Relaxed structures: In0.1875Al0.125Ga0.6875As0.375P0.625/GaAs on GaAs(001)

Each layer is strained to the substrate's lattice, and an alloy is one quasirandom cell.

Bulk In0.1875Al0.125Ga0.6875As0.375P0.625, strained in its (001) plane (2 Al, 6 As, 11 Ga, 3 In and 10 P atoms), relaxed in r2SCAN+rVV10:
32
Lattice="7.9917 0 0 0 7.9917 0 0 0 11.1186" pbc="T T T"
Al 7.972 0.013 0.817
In 4.016 4.019 0.755
Ga 7.968 3.983 0.809
In 4.02 7.969 0.755
P 6.074 0.001 2.22
P 1.92 4.006 2.197
P 6.071 3.994 2.218
P 1.923 7.981 2.2
Al 2.022 1.999 3.501
Ga 5.981 1.999 3.491
Ga 1.97 5.991 3.545
Ga 6.022 5.992 3.529
P 4.026 2 4.822
P 4.012 5.992 4.842
As 7.973 1.998 4.867
P 7.976 5.993 4.884
Ga 4.059 0.01 6.17
Ga 4.059 3.987 6.172
Ga 7.929 4.034 6.214
Ga 7.929 7.953 6.214
As 1.996 0.069 7.508
As 1.996 3.928 7.508
P 5.997 4.012 7.59
P 5.997 7.975 7.591
Ga 6.025 2 8.907
Ga 1.952 2 8.97
In 2.001 5.993 9.042
Ga 5.986 5.992 8.956
As 4.002 1.998 10.264
As 7.972 1.995 10.449
P 4.116 5.994 10.355
As 7.876 5.997 10.537

A superlattice of the two layers (4 Al, 31 As, 39 Ga, 5 In and 17 P atoms), relaxed in r2SCAN:
96
Lattice="7.9917 0 0 0 7.9917 0 0 0 33.6296" pbc="T T T"
Ga 0.007 4.001 0.797
In 3.985 4.013 0.758
Al 0.01 7.986 0.801
In 3.987 7.975 0.758
P 1.914 4.005 2.224
P 6.075 4.012 2.179
P 1.914 7.982 2.226
P 6.077 7.975 2.18
Al 2.013 1.998 3.515
Ga 5.989 1.999 3.453
Ga 6.023 5.992 3.517
Ga 1.969 5.992 3.559
P 4.037 2 4.806
P 4.018 5.993 4.84
As 7.96 1.998 4.867
P 7.969 5.994 4.886
Ga 4.063 0.012 6.165
Ga 4.062 3.984 6.166
Ga 7.924 4.034 6.217
Ga 7.924 7.953 6.217
As 1.998 0.069 7.507
As 1.998 3.929 7.507
P 5.994 4.012 7.591
P 5.994 7.976 7.592
Ga 6.023 1.999 8.905
Ga 1.954 2 8.972
In 2.004 5.994 9.05
Ga 5.982 5.992 8.955
As 4.007 1.998 10.269
As 7.967 1.993 10.446
P 4.121 5.994 10.365
As 7.87 5.998 10.539
Al 7.964 0.016 11.936
In 4.027 4.015 11.883
Ga 7.96 3.979 11.927
In 4.031 7.973 11.883
P 1.915 4.006 13.3
P 1.919 7.982 13.303
P 6.08 0.01 13.366
P 6.077 3.986 13.363
Al 2.019 1.999 14.596
Ga 1.963 5.992 14.642
Ga 5.984 1.999 14.662
Ga 6.031 5.992 14.668
P 3.991 5.992 15.938
As 0.023 1.998 16.017
P 3.985 2 15.95
P 0.008 5.993 16.016
Ga 3.992 4.002 17.28
Ga 3.992 7.986 17.278
Ga 0.006 4.04 17.362
Ga 0.006 7.948 17.361
As 2.019 4.007 18.74
As 5.975 4.006 18.729
As 2.019 7.981 18.739
As 5.974 7.982 18.728
Ga 2.005 1.998 20.142
Ga 5.987 1.998 20.136
Ga 2.015 5.994 20.16
Ga 5.978 5.994 20.152
As 7.991 1.998 21.55
As 3.997 1.998 21.562
As 3.998 5.994 21.582
As 7.991 5.994 21.554
Ga -0.001 0.001 22.973
Ga 3.997 0.004 22.981
Ga -0.001 3.995 22.973
Ga 3.997 3.992 22.981
As 1.999 0.001 24.392
As 5.993 0.001 24.392
As 1.999 3.994 24.392
As 5.993 3.994 24.392
Ga 2.003 1.998 25.809
Ga 5.989 1.998 25.809
Ga 2.004 5.994 25.808
Ga 5.988 5.994 25.808
As 3.996 1.997 27.241
As 7.991 1.998 27.204
As -0.001 5.994 27.207
As 3.997 5.994 27.241
Ga 7.99 0.002 28.612
Ga 7.99 3.994 28.611
Ga 3.997 0 28.669
Ga 3.997 3.995 28.666
As 1.967 3.993 30.049
As 1.965 0.002 30.052
As 6.026 0.002 30.058
As 6.025 3.994 30.056
Ga 1.946 2 31.472
Ga 6.045 2 31.481
Ga 1.94 5.992 31.461
Ga 6.05 5.992 31.472
As 3.99 1.999 32.781
As 3.988 5.994 32.751
As 0.005 1.995 32.988
As 0.005 5.996 32.979
